Relaxed crystal structures

BiCoF6 (P-1), relaxed in r2SCAN+U:
{"group": "P-1", "cell": {"a": 5.225, "b": 5.23, "c": 5.739, "alpha": 63.49, "beta": 63.42, "gamma": 61}, "sites": [["Bi", "1a", 0, 0, 0], ["Co", "1h", 0.5, 0.5, 0.5], ["F", "2i", 0.1304, 0.421, 0.7297], ["F", "2i", 0.2801, 0.8713, 0.2686], ["F", "2i", 0.4163, 0.7195, 0.7308]]}

K2CoF6 (Fm-3m), relaxed in r2SCAN+U:
{"group": "Fm-3m", "cell": {"a": 8.063}, "sites": [["Co", "4a", 0, 0, 0], ["K", "8c", 0.25, 0.25, 0.25], ["F", "24e", 0.2216, 0, 0]]}

K2CoF6 (Fm-3m), relaxed in r2SCAN+U:
{"group": "Fm-3m", "cell": {"a": 8.152}, "sites": [["Co", "4a", 0, 0, 0], ["K", "8c", 0.25, 0.25, 0.25], ["F", "24e", 0.2267, 0, 0]]}

Na3CoF6 (P21/c), relaxed in r2SCAN+U:
{"group": "P2_1/n", "cell": {"a": 5.433, "b": 5.715, "c": 7.823, "beta": 90.09}, "sites": [["Co", "2a", 0, 0, 0], ["Na", "2d", 0, 0, 0.5], ["Na", "4e", 0.5215, 0.9355, 0.245], ["F", "4e", 0.1224, 0.055, 0.2256], ["F", "4e", 0.7121, 0.1757, 0.0489], ["F", "4e", 0.1713, 0.2811, 0.9244]]}

Ag3CoF6 (P21/c), relaxed in r2SCAN+U:
{"group": "P2_1/n", "cell": {"a": 5.738, "b": 6.019, "c": 7.954, "beta": 95.5}, "sites": [["Co", "2a", 0, 0, 0], ["Ag", "2d", 0, 0, 0.5], ["Ag", "4e", 0.5348, 0.9256, 0.2453], ["F", "4e", 0.1341, 0.0499, 0.2315], ["F", "4e", 0.7197, 0.1605, 0.0537], ["F", "4e", 0.1401, 0.2645, 0.936]]}

Co(HF2)3 (C2/m), relaxed in r2SCAN+U:
{"group": "C2/m", "cell": {"a": 5.543, "b": 8.137, "c": 4.832, "beta": 120.75}, "sites": [["Co", "2a", 0, 0, 0], ["H", "2b", 0, 0.5, 0], ["H", "4f", 0.25, 0.25, 0.5], ["F", "4i", 0.2612, 0, 0.8462], ["F", "8j", 0.2216, 0.1696, 0.2929]]}

CoPdF6 (R-3), relaxed in r2SCAN+U:
{"group": "R-3", "cell": {"a": 4.964, "c": 13.577}, "sites": [["Pd", "3a", 0, 0, 0], ["Co", "3b", 0, 0, 0.5], ["F", "18f", 0.0162, 0.3256, 0.0819]]}

Ag3CoF6 (C2/m), relaxed in r2SCAN+U:
{"group": "C2/m", "cell": {"a": 5.744, "b": 10.601, "c": 5.026, "beta": 96.7}, "sites": [["Ag", "2a", 0, 0, 0], ["Ag", "4e", 0.25, 0.25, 0], ["Co", "2d", 0, 0.5, 0.5], ["F", "4i", 0.3271, 0, 0.7875], ["F", "8j", 0.2167, 0.3723, 0.6686]]}

TlCoF6 (P-1), relaxed in r2SCAN+U:
{"group": "P-1", "cell": {"a": 5.074, "b": 5.093, "c": 5.58, "alpha": 63.74, "beta": 63.38, "gamma": 61.07}, "sites": [["Tl", "1a", 0, 0, 0], ["Co", "1h", 0.5, 0.5, 0.5], ["F", "2i", 0.1164, 0.7261, 0.7403], ["F", "2i", 0.278, 0.5819, 0.2696], ["F", "2i", 0.4154, 0.1164, 0.7339]]}

CoAuF6 (P-1), relaxed in r2SCAN+U:
{"group": "P-1", "cell": {"a": 5.184, "b": 4.894, "c": 5.746, "alpha": 67.57, "beta": 58.82, "gamma": 64.03}, "sites": [["Au", "1a", 0, 0, 0], ["Co", "1h", 0.5, 0.5, 0.5], ["F", "2i", 0.0813, 0.7657, 0.7487], ["F", "2i", 0.3153, 0.5309, 0.3027], ["F", "2i", 0.3915, 0.1045, 0.7524]]}

CoAlF6 (P-1), relaxed in r2SCAN+U:
{"group": "P-1", "cell": {"a": 4.861, "b": 4.887, "c": 5.143, "alpha": 62.29, "beta": 62.01, "gamma": 60.69}, "sites": [["Co", "1a", 0, 0, 0], ["Al", "1h", 0.5, 0.5, 0.5], ["F", "2i", 0.145, 0.3662, 0.7462], ["F", "2i", 0.2538, 0.8493, 0.2623], ["F", "2i", 0.3744, 0.7407, 0.74]]}

CoSbF6 (R-3), relaxed in r2SCAN+U:
{"group": "R-3", "cell": {"a": 5.331, "c": 14.027}, "sites": [["Sb", "3a", 0, 0, 0], ["Co", "3b", 0, 0, 0.5], ["F", "18f", 0.0474, 0.3333, 0.084]]}

CoRhF6 (P-1), relaxed in r2SCAN+U:
{"group": "P-1", "cell": {"a": 4.923, "b": 4.995, "c": 5.349, "alpha": 63.05, "beta": 62.88, "gamma": 60.85}, "sites": [["Co", "1a", 0, 0, 0], ["Rh", "1h", 0.5, 0.5, 0.5], ["F", "2i", 0.1181, 0.7327, 0.7502], ["F", "2i", 0.2539, 0.602, 0.2543], ["F", "2i", 0.3987, 0.1119, 0.7458]]}

CoZrF6 (R-3), relaxed in r2SCAN+U:
{"group": "R-3", "cell": {"a": 5.481, "c": 13.911}, "sites": [["Zr", "3a", 0, 0, 0], ["Co", "3b", 0, 0, 0.5], ["F", "18f", 0.0741, 0.3305, 0.0835]]}
